Relaxed crystal structures

ScCo2 (Fd-3m), no spin, relaxed in r2SCAN:
{"group": "Fd-3m", "origin": 2, "cell": {"a": 6.779}, "sites": [["Sc", "8a", 0.125, 0.125, 0.125], ["Co", "16d", 0.5, 0.5, 0.5]]}
